Relaxed structures: Cs2HgSe2

In Cs2HgSe2, every Cs atom was replaced by K or Rb. Each began in the structure of Cs2HgSe2, and the atoms and the lattice relaxed within its symmetry.

Cs2HgSe2 (C2/m), relaxed in r2SCAN (VASP):
{"group": "C2/m", "cell": {"a": 16.185, "b": 5.705, "c": 4.8, "beta": 93.86}, "sites": [["Cs", "4i", 0.1619, 0.5, 0.4867], ["Hg", "2a", 0, 0, 0], ["Se", "4i", 0.1501, 0, 0.9812]]}

Cs2HgSe2 (C2/m), relaxed in optPBE-vdW (VASP):
{"group": "C2/m", "cell": {"a": 16.378, "b": 5.681, "c": 4.848, "beta": 99.55}, "sites": [["Cs", "4i", 0.1567, 0.5, 0.4798], ["Hg", "2a", 0, 0, 0], ["Se", "4i", 0.1497, 0, 0.9666]]}

Cs2HgSe2 (C2/m), relaxed in r2SCAN+D4 (VASP):
{"group": "C2/m", "cell": {"a": 16.033, "b": 5.745, "c": 4.713, "beta": 101.27}, "sites": [["Cs", "4i", 0.1605, 0.5, 0.4554], ["Hg", "2a", 0, 0, 0], ["Se", "4i", 0.1472, 0, 0.937]]}

Cs2HgSe2 (C2/m), relaxed in HSE06 (VASP):
{"group": "C2/m", "cell": {"a": 16.608, "b": 5.65, "c": 4.853, "beta": 92.05}, "sites": [["Cs", "4i", 0.1623, 0.5, 0.5053], ["Hg", "2a", 0, 0, 0], ["Se", "4i", 0.1467, 0, 0.0006]]}

K2HgSe2 (C2/m), relaxed in PBEsol (VASP):
{"group": "C2/m", "cell": {"a": 17.114, "b": 4.725, "c": 4.686, "beta": 103.23}, "sites": [["Hg", "2a", 0, 0, 0], ["K", "4i", 0.1587, 0.5, 0.7053], ["Se", "4i", 0.1441, 0, 0.1987]]}

K2HgSe2 (C2/m), relaxed in optPBE-vdW (VASP):
{"group": "C2/m", "cell": {"a": 16.784, "b": 4.843, "c": 4.705, "beta": 100.18}, "sites": [["Hg", "2a", 0, 0, 0], ["K", "4i", 0.1571, 0.5, 0.7512], ["Se", "4i", 0.1429, 0, 0.2528]]}

K2HgSe2 (C2/m), relaxed in r2SCAN+D4 (VASP):
{"group": "C2/m", "cell": {"a": 16.575, "b": 4.795, "c": 4.653, "beta": 99.47}, "sites": [["Hg", "2a", 0, 0, 0], ["K", "4i", 0.158, 0.5, 0.7439], ["Se", "4i", 0.1417, 0, 0.2446]]}

Rb2HgSe2 (C2/m), relaxed in PBEsol (VASP):
{"group": "C2/m", "cell": {"a": 15.855, "b": 5.252, "c": 4.582, "beta": 91.51}, "sites": [["Hg", "2a", 0, 0, 0], ["Rb", "4i", 0.1627, 0.5, 0.4993], ["Se", "4i", 0.1537, 0, 0.9972]]}

Rb2HgSe2 (C2/m), held on the lattice of Cs2HgSe2, relaxed in r2SCAN (VASP):
{"group": "C2/m", "cell": {"a": 16.188, "b": 5.702, "c": 4.803, "beta": 91.9}, "sites": [["Hg", "2a", 0, 0, 0], ["Rb", "4i", 0.1667, 0.5, 0.5018], ["Se", "4i", 0.1512, 0, 0.9975]]}

Rb2HgSe2 (C2/m), held on the lattice of Cs2HgSe2, relaxed in PBEsol (VASP):
{"group": "C2/m", "cell": {"a": 15.893, "b": 5.612, "c": 4.732, "beta": 91.55}, "sites": [["Hg", "2a", 0, 0, 0], ["Rb", "4i", 0.1659, 0.5, 0.498], ["Se", "4i", 0.1536, 0, 0.9967]]}

Rb2HgSe2 (C2/m), held on the lattice of Cs2HgSe2, relaxed in optPBE-vdW (VASP) (doubtful: a control may not isolate what it is meant to, or may not be quite as described):
{"group": "C2/m", "cell": {"a": 16.265, "b": 5.677, "c": 4.84, "beta": 92.03}, "sites": [["Hg", "2a", 0, 0, 0], ["Rb", "4i", 0.1632, 0.5, 0.4977], ["Se", "4i", 0.1532, 0, 0.9954]]}

Rb2HgSe2 (C2/m), held on the lattice of Cs2HgSe2, relaxed in r2SCAN+D4 (VASP) (doubtful: a control may not isolate what it is meant to, or may not be quite as described):
{"group": "C2/m", "cell": {"a": 16.058, "b": 5.681, "c": 4.762, "beta": 93.13}, "sites": [["Hg", "2a", 0, 0, 0], ["Rb", "4i", 0.1663, 0.5, 0.4971], ["Se", "4i", 0.1521, 0, 0.992]]}
